Relaxed crystal structures

Pd2CuAg (P4/mmm), relaxed in r2SCAN:
{"group": "P4/mmm", "cell": {"a": 3.895, "c": 3.872}, "sites": [["Cu", "1a", 0, 0, 0], ["Ag", "1c", 0.5, 0.5, 0], ["Pd", "2e", 0, 0.5, 0.5]]}

Pd2SbTe2 (P63/mmc), relaxed in r2SCAN:
{"group": "P6_3/mmc", "cell": {"a": 4.119, "c": 15.952}, "sites": [["Pd", "4e", 0, 0, 0.1618], ["Sb", "2c", "1/3", "2/3", 0.25], ["Te", "4f", "1/3", "2/3", 0.5806]]}

Pd2AgHg (P4/mmm), relaxed in r2SCAN:
{"group": "P4/mmm", "cell": {"a": 4.296, "c": 3.627}, "sites": [["Hg", "1a", 0, 0, 0], ["Ag", "1c", 0.5, 0.5, 0], ["Pd", "2e", 0, 0.5, 0.5]]}

Pd4Ag3Hg (R-3m), relaxed in r2SCAN:
{"group": "R-3m", "cell": {"a": 5.674, "c": 14.05}, "sites": [["Hg", "3a", 0, 0, 0], ["Pd", "9e", 0.5, 0, 0], ["Pd", "3b", 0, 0, 0.5], ["Ag", "9d", 0.5, 0, 0.5]]}

Pd4Ag3Hg (C2/m), relaxed in r2SCAN:
{"group": "C2/m", "cell": {"a": 9.888, "b": 5.656, "c": 5.646, "beta": 124.1}, "sites": [["Hg", "2a", 0, 0, 0], ["Pd", "2b", 0, 0.5, 0], ["Pd", "4e", 0.25, 0.25, 0], ["Pd", "2c", 0, 0, 0.5], ["Ag", "2d", 0, 0.5, 0.5], ["Ag", "4f", 0.25, 0.25, 0.5]]}

Pd4Ag3Hg (Amm2), relaxed in r2SCAN:
{"group": "Amm2", "cell": {"a": 4.698, "b": 5.65, "c": 9.876}, "sites": [["Hg", "2a", 0, 0, 0], ["Pd", "2a", 0, 0, 0.4975], ["Pd", "4d", 0, 0.2503, 0.2469], ["Pd", "2b", 0.5, 0, 0.1596], ["Ag", "2b", 0.5, 0, 0.6593], ["Ag", "4e", 0.5, 0.2453, 0.4065]]}

Pd2AgHg (Amm2), relaxed in r2SCAN:
{"group": "Amm2", "cell": {"a": 4.677, "b": 5.637, "c": 10.173}, "sites": [["Hg", "2a", 0, 0, 0], ["Pd", "2a", 0, 0, 0.4962], ["Pd", "4d", 0, 0.248, 0.2473], ["Pd", "2b", 0.5, 0, 0.1562], ["Hg", "2b", 0.5, 0, 0.6563], ["Ag", "4e", 0.5, 0.2449, 0.4026]]}

Pd4Ag3Hg (Cmcm), relaxed in r2SCAN:
{"group": "Cmcm", "cell": {"a": 5.657, "b": 9.884, "c": 9.364}, "sites": [["Hg", "4a", 0, 0, 0], ["Pd", "4b", 0, 0.5, 0], ["Pd", "8d", 0.25, 0.25, 0], ["Pd", "4c", 0, 0.1604, 0.25], ["Ag", "4c", 0, 0.6619, 0.25], ["Ag", "8g", 0.2443, 0.4087, 0.25]]}

Pd8CuAg5Hg2 (C2/m), relaxed in r2SCAN-L:
{"group": "C2/m", "cell": {"a": 9.959, "b": 5.663, "c": 11.283, "beta": 123.98}, "sites": [["Pd", "2a", 0, 0, 0], ["Cu", "2b", 0, 0.5, 0], ["Ag", "4e", 0.25, 0.25, 0], ["Pd", "2c", 0, 0, 0.5], ["Ag", "2d", 0, 0.5, 0.5], ["Ag", "4f", 0.25, 0.25, 0.5], ["Hg", "4i", -0.0004, 0, 0.2504], ["Pd", "4i", 0.4985, 0, 0.2439], ["Pd", "8j", 0.2455, 0.2526, 0.2452]]}

Pd8CuAg5Hg2 (C2/m), relaxed in r2SCAN:
{"group": "C2/m", "cell": {"a": 9.869, "b": 5.611, "c": 11.187, "beta": 124.03}, "sites": [["Pd", "2a", 0, 0, 0], ["Cu", "2b", 0, 0.5, 0], ["Ag", "4e", 0.25, 0.25, 0], ["Pd", "2c", 0, 0, 0.5], ["Ag", "2d", 0, 0.5, 0.5], ["Ag", "4f", 0.25, 0.25, 0.5], ["Hg", "4i", -0.0003, 0, 0.2503], ["Pd", "4i", 0.4987, 0, 0.2441], ["Pd", "8j", 0.2457, 0.2525, 0.2453]]}

Pd8CuAg5Hg2 (P4/mmm), relaxed in r2SCAN:
{"group": "P4/mmm", "cell": {"a": 6.355, "c": 6.379}, "sites": [["Cu", "1b", 0, 0, 0.5], ["Ag", "1d", 0.5, 0.5, 0.5], ["Ag", "2e", 0, 0.5, 0.5], ["Ag", "1a", 0, 0, 0], ["Ag", "1c", 0.5, 0.5, 0], ["Hg", "2f", 0, 0.5, 0], ["Pd", "8r", 0.2422, 0.2422, 0.259]]}

Pd4Ag3Hg (P4/mmm), relaxed in r2SCAN:
{"group": "P4/mmm", "cell": {"a": 4.524, "c": 6.424}, "sites": [["Ag", "1a", 0, 0, 0], ["Hg", "1c", 0.5, 0.5, 0], ["Ag", "1b", 0, 0, 0.5], ["Ag", "1d", 0.5, 0.5, 0.5], ["Pd", "4i", 0, 0.5, 0.2516]]}

Pd8CuAg5Hg2 (I4/mmm), relaxed in r2SCAN:
{"group": "I4/mmm", "cell": {"a": 6.366, "c": 12.691}, "sites": [["Pd", "16m", 0.2363, 0.2363, 0.1209], ["Cu", "2a", 0, 0, 0], ["Ag", "2b", 0, 0, 0.5], ["Ag", "4c", 0, 0.5, 0], ["Ag", "4e", 0, 0, 0.2627], ["Hg", "4d", 0, 0.5, 0.25]]}
